Relaxed structures: Fm-3m TiN(100) on P63/mmc BaAgSb(10-10)

10 cells of TiN(100) on 2 of BaAgSb(10-10), with [021] along [0001]; the film is strained by +2.4% and −2.7% in the plane and +0.3% along its normal. The learned potential PET-MAD placed the film on the substrate, for up to three pairs of terminations. DFT then relaxed up to 6 Å on each side of the interface, with the rest of the substrate held and the rest of the film rigid, and the same atoms of each slab alone.

The interface (24 Ag, 24 Ba, 60 N, 24 Sb and 60 Ti atoms), relaxed in r2SCAN+rVV10:
192
Lattice="0 9.2083 0 -9.6881 0 0 0 0 51.84" pbc="T T F"
Ag -7.264 6.901 6.514
Ag -2.42 6.901 6.514
Sb -9.686 6.899 7.576
Sb -4.842 6.899 7.576
Ba -7.265 4.609 9.065
Ba -2.421 4.609 9.065
Ba -7.262 9.203 9.062
Ba -2.418 9.203 9.062
Sb -9.685 2.301 10.315
Sb -4.841 2.301 10.315
Ag -4.843 6.907 10.378
Ag 0.001 6.907 10.378
Ag -7.261 2.301 11.799
Ag -2.417 2.301 11.799
Sb -7.266 6.906 11.778
Sb -2.422 6.906 11.778
Ba -4.844 0 13.182
Ba 0 0 13.182
Ba -4.844 4.604 13.182
Ba 0 4.604 13.182
Sb -7.266 2.302 14.58
Sb -2.422 2.302 14.58
Ag -7.266 6.906 14.58
Ag -2.422 6.906 14.58
Ag -4.844 2.302 15.979
Ag 0 2.302 15.979
Sb -4.844 6.906 15.979
Sb 0 6.906 15.979
Ba -7.266 0 17.377
Ba -2.422 0 17.377
Ba -7.266 4.604 17.377
Ba -2.422 4.604 17.377
Sb -4.844 2.302 18.776
Sb 0 2.302 18.776
Ag -4.844 6.906 18.776
Ag 0 6.906 18.776
Ag -7.266 2.302 20.174
Ag -2.422 2.302 20.174
Sb -7.266 6.906 20.174
Sb -2.422 6.906 20.174
Ba -4.844 0 21.572
Ba 0 0 21.572
Ba -4.844 4.604 21.572
Ba 0 4.604 21.572
Sb -7.266 2.302 22.971
Sb -2.422 2.302 22.971
Ag -7.266 6.906 22.971
Ag -2.422 6.906 22.971
Ag -4.844 2.302 24.369
Ag 0 2.302 24.369
Sb -4.844 6.906 24.369
Sb 0 6.906 24.369
Ba -7.266 0 25.767
Ba -2.422 0 25.767
Ba -7.266 4.604 25.767
Ba -2.422 4.604 25.767
Sb -9.666 2.333 27.161
Sb -4.863 2.278 27.167
Ag 0 6.846 27.171
Ag -4.84 6.916 27.173
Ag -2.42 2.292 28.47
Ag -7.264 2.303 28.607
Sb -7.261 6.879 28.629
Sb -2.422 6.879 28.634
Ba -9.678 9.158 29.77
Ba -4.848 4.615 29.858
Ba -9.675 4.566 30.04
Ba -4.847 9.203 29.994
Sb -2.41 2.29 31.219
Sb -7.274 2.265 31.4
Ag -0.07 1.784 32.426
Ag -4.783 2.571 32.435
N -5.241 5.734 34.631
N -2.335 6.652 34.635
N -9.12 7.573 34.635
N -6.213 8.49 34.643
N -3.308 0.195 34.658
N -0.391 1.123 34.652
N -4.279 2.972 34.67
N -1.363 3.904 34.673
N -8.147 4.82 34.655
Ti -8.136 0.208 34.803
Ti -5.276 1.09 34.828
N -7.181 2.047 34.754
Ti -2.338 2.049 34.754
Ti -9.07 3.01 34.831
Ti -6.234 3.894 34.799
Ti -3.295 4.829 34.805
Ti -0.399 5.731 34.822
Ti -7.18 6.655 34.813
Ti -4.273 7.572 34.819
Ti -1.375 8.475 34.807
N -8.151 0.208 36.795
Ti -3.298 0.219 36.826
N -5.241 1.124 36.807
Ti -0.405 1.137 36.827
N -2.336 2.048 36.777
N -9.117 2.972 36.812
Ti -4.268 2.961 36.828
N -6.208 3.89 36.797
Ti -1.372 3.876 36.828
Ti -8.15 4.814 36.847
N -3.307 4.811 36.787
Ti -5.248 5.725 36.832
N -0.401 5.732 36.796
N -7.18 6.653 36.793
Ti -2.336 6.652 36.836
Ti -9.113 7.578 36.835
N -4.271 7.572 36.793
Ti -6.21 8.492 36.844
N -1.364 8.494 36.787
Ti -7.178 2.05 36.854
Ti -8.15 0.201 38.895
N -3.303 0.204 38.944
Ti -5.24 1.126 38.898
N -0.398 1.126 38.941
Ti -2.335 2.047 38.887
Ti -9.118 2.968 38.9
N -4.272 2.969 38.942
Ti -6.209 3.894 38.896
N -1.367 3.891 38.945
Ti -3.304 4.812 38.889
N -5.24 5.733 38.944
Ti -0.399 5.734 38.893
Ti -7.178 6.653 38.889
N -2.335 6.652 38.944
N -9.118 7.572 38.944
Ti -4.271 7.571 38.891
N -6.21 8.493 38.949
Ti -1.367 8.492 38.889
N -7.179 2.047 38.958
N -8.147 4.811 38.951
N -8.146 0.206 41.017
Ti -3.305 0.207 41.046
N -5.24 1.127 41.017
Ti -0.398 1.128 41.046
Ti -7.18 2.049 41.046
N -2.333 2.048 41.017
N -9.115 2.969 41.017
Ti -4.274 2.969 41.046
N -6.208 3.889 41.017
Ti -1.367 3.89 41.046
Ti -8.149 4.811 41.046
N -3.302 4.81 41.017
Ti -5.242 5.732 41.046
N -0.396 5.731 41.017
N -7.177 6.652 41.017
Ti -2.336 6.653 41.046
Ti -9.118 7.574 41.046
N -4.271 7.573 41.017
Ti -6.211 8.494 41.046
N -1.364 8.493 41.017
Ti -8.148 0.204 43.128
N -3.302 0.205 43.148
Ti -5.242 1.125 43.128
N -0.396 1.126 43.148
N -7.178 2.047 43.148
Ti -2.335 2.046 43.128
Ti -9.117 2.967 43.128
N -4.271 2.967 43.148
Ti -6.21 3.888 43.128
N -1.365 3.888 43.148
N -8.147 4.809 43.148
Ti -3.304 4.809 43.128
N -5.24 5.73 43.148
Ti -0.398 5.729 43.128
Ti -7.179 6.65 43.128
N -2.334 6.651 43.148
N -9.115 7.572 43.148
Ti -4.273 7.571 43.128
N -6.209 8.492 43.148
Ti -1.366 8.492 43.128
Ti -3.301 0.204 45.13
Ti -0.395 1.125 45.13
Ti -7.177 2.046 45.13
Ti -4.27 2.967 45.13
Ti -1.364 3.888 45.13
Ti -8.146 4.809 45.13
Ti -5.239 5.729 45.13
Ti -2.333 6.65 45.13
Ti -9.114 7.571 45.13
Ti -6.208 8.492 45.13
N -8.144 0.206 45.315
N -5.238 1.127 45.315
N -2.331 2.048 45.315
N -9.113 2.969 45.315
N -6.207 3.889 45.315
N -3.3 4.81 45.315
N -0.394 5.731 45.315
N -7.175 6.652 45.315
N -4.269 7.573 45.315
N -1.363 8.494 45.315

The strained slab of Fm-3m TiN(100) alone (60 N and 60 Ti atoms), relaxed in r2SCAN+rVV10:
120
Lattice="0 9.2083 0 -9.6881 0 0 0 0 24" pbc="T T F"
N -3.301 0.202 6.673
N -0.395 1.123 6.673
N -7.176 2.044 6.673
N -4.27 2.964 6.673
N -1.363 3.885 6.673
N -8.145 4.806 6.673
N -5.239 5.727 6.673
N -2.332 6.648 6.673
N -9.114 7.569 6.673
N -6.208 8.489 6.673
Ti -8.145 0.202 6.848
Ti -5.238 1.123 6.848
Ti -2.332 2.044 6.848
Ti -9.114 2.964 6.848
Ti -6.207 3.885 6.848
Ti -3.301 4.806 6.848
Ti -0.394 5.727 6.848
Ti -7.176 6.648 6.848
Ti -4.27 7.568 6.848
Ti -1.364 8.489 6.848
N -8.145 0.202 8.826
N -5.238 1.123 8.825
N -2.332 2.044 8.826
N -9.114 2.965 8.825
N -6.207 3.885 8.826
N -3.3 4.806 8.826
N -0.394 5.727 8.826
N -7.176 6.648 8.825
N -4.27 7.569 8.825
N -1.363 8.49 8.826
Ti -3.3 0.202 8.867
Ti -0.394 1.123 8.867
Ti -7.176 2.043 8.867
Ti -4.27 2.965 8.867
Ti -1.363 3.885 8.867
Ti -8.145 4.806 8.867
Ti -5.238 5.727 8.867
Ti -2.332 6.648 8.867
Ti -9.114 7.569 8.867
Ti -6.208 8.49 8.867
Ti -8.145 0.203 10.917
Ti -5.238 1.123 10.917
Ti -2.332 2.044 10.917
Ti -9.114 2.965 10.917
Ti -6.207 3.886 10.917
Ti -3.301 4.806 10.917
Ti -0.394 5.727 10.917
Ti -7.176 6.648 10.917
Ti -4.27 7.569 10.917
Ti -1.363 8.49 10.917
N -3.3 0.202 10.977
N -0.394 1.123 10.977
N -7.176 2.044 10.977
N -4.269 2.965 10.977
N -1.363 3.886 10.977
N -8.144 4.807 10.977
N -5.239 5.727 10.977
N -2.332 6.648 10.977
N -9.114 7.569 10.977
N -6.207 8.49 10.977
N -8.143 0.202 13.045
N -5.237 1.123 13.045
N -2.33 2.044 13.045
N -9.112 2.965 13.045
N -6.205 3.885 13.045
N -3.299 4.806 13.045
N -0.392 5.727 13.045
N -7.174 6.648 13.045
N -4.268 7.569 13.045
N -1.361 8.489 13.045
Ti -3.302 0.203 13.074
Ti -0.395 1.124 13.074
Ti -7.177 2.045 13.074
Ti -4.27 2.965 13.074
Ti -1.364 3.886 13.074
Ti -8.146 4.807 13.074
Ti -5.239 5.728 13.074
Ti -2.333 6.649 13.074
Ti -9.114 7.57 13.074
Ti -6.208 8.49 13.074
Ti -8.145 0.2 15.156
N -3.299 0.201 15.176
Ti -5.239 1.121 15.156
N -0.393 1.122 15.176
N -7.175 2.043 15.176
Ti -2.332 2.042 15.156
Ti -9.114 2.963 15.156
N -4.268 2.963 15.176
Ti -6.207 3.884 15.156
N -1.362 3.884 15.176
N -8.143 4.805 15.176
Ti -3.301 4.805 15.156
N -5.237 5.726 15.176
Ti -0.394 5.725 15.156
Ti -7.176 6.646 15.156
N -2.331 6.647 15.176
N -9.112 7.568 15.176
Ti -4.27 7.567 15.156
N -6.206 8.489 15.176
Ti -1.363 8.488 15.156
Ti -3.298 0.2 17.158
Ti -0.392 1.121 17.158
Ti -7.174 2.042 17.158
Ti -4.267 2.963 17.158
Ti -1.361 3.884 17.158
Ti -8.142 4.805 17.158
Ti -5.236 5.725 17.158
Ti -2.329 6.646 17.158
Ti -9.111 7.567 17.158
Ti -6.205 8.488 17.158
N -8.141 0.202 17.343
N -5.235 1.123 17.343
N -2.328 2.044 17.343
N -9.11 2.965 17.343
N -6.204 3.885 17.343
N -3.297 4.806 17.343
N -0.391 5.727 17.343
N -7.172 6.648 17.343
N -4.266 7.569 17.343
N -1.359 8.49 17.343
